Relaxed crystal structures

GdFeAl4 (Pmma), relaxed in r2SCAN:
{"group": "Pmma", "cell": {"a": 7.613, "b": 4.033, "c": 6.746}, "sites": [["Gd", "2e", 0.25, 0, 0.3807], ["Fe", "2e", 0.25, 0, 0.8064], ["Al", "2a", 0, 0, 0], ["Al", "2f", 0.25, 0.5, 0.0397], ["Al", "4j", 0.0692, 0.5, 0.697]]}

GdFeAl4 (P21/m), relaxed in r2SCAN:
{"group": "P2_1/m", "cell": {"a": 4.116, "b": 6.517, "c": 8.074, "beta": 103.35}, "sites": [["Gd", "2e", 0.3954, 0.25, 0.7635], ["Fe", "2e", 0.6884, 0.25, 0.4532], ["Al", "2a", 0, 0, 0], ["Al", "2e", 0.572, 0.25, 0.1547], ["Al", "4f", 0.1612, 0.0538, 0.3709]]}

Mn3Ga2Al2 (I4/mmm), relaxed in r2SCAN:
{"group": "I4/mmm", "cell": {"a": 2.778, "c": 25.928}, "sites": [["Mn", "2a", 0, 0, 0], ["Mn", "4e", 0, 0, 0.1383], ["Ga", "4e", 0, 0, 0.2922], ["Al", "4e", 0, 0, 0.4316]]}

Mn3Ga2Al2 (Cmmm), relaxed in r2SCAN:
{"group": "Cmmm", "cell": {"a": 2.764, "b": 26.111, "c": 2.793}, "sites": [["Mn", "2a", 0, 0, 0], ["Mn", "4i", 0, 0.1373, 0], ["Al", "4j", 0, 0.4318, 0.5], ["Ga", "4j", 0, 0.2941, 0.5]]}
